Relaxed crystal structures

YMnW2O8 (Pc), relaxed in r2SCAN+U:
{"group": "Pn", "cell": {"a": 5.124, "b": 5.681, "c": 10.033, "beta": 94.62}, "sites": [["Y", "2a", 0.2226, 0.2958, 0.2383], ["Mn", "2a", 0.2161, 0.2987, 0.7356], ["W", "2a", 0.2141, 0.819, -0.0034], ["W", "2a", 0.2209, 0.8237, 0.483], ["O", "2a", 0.003, 0.086, 0.8802], ["O", "2a", 0.0366, 0.1125, 0.4], ["O", "2a", 0.0712, 0.6288, 0.3583], ["O", "2a", 0.0972, 0.6116, 0.8663], ["O", "2a", 0.3682, 0.618, 0.1304], ["O", "2a", 0.3598, 0.6099, 0.6034], ["O", "2a", 0.4337, 0.105, 0.0885], ["O", "2a", 0.448, 0.0714, 0.611]]}
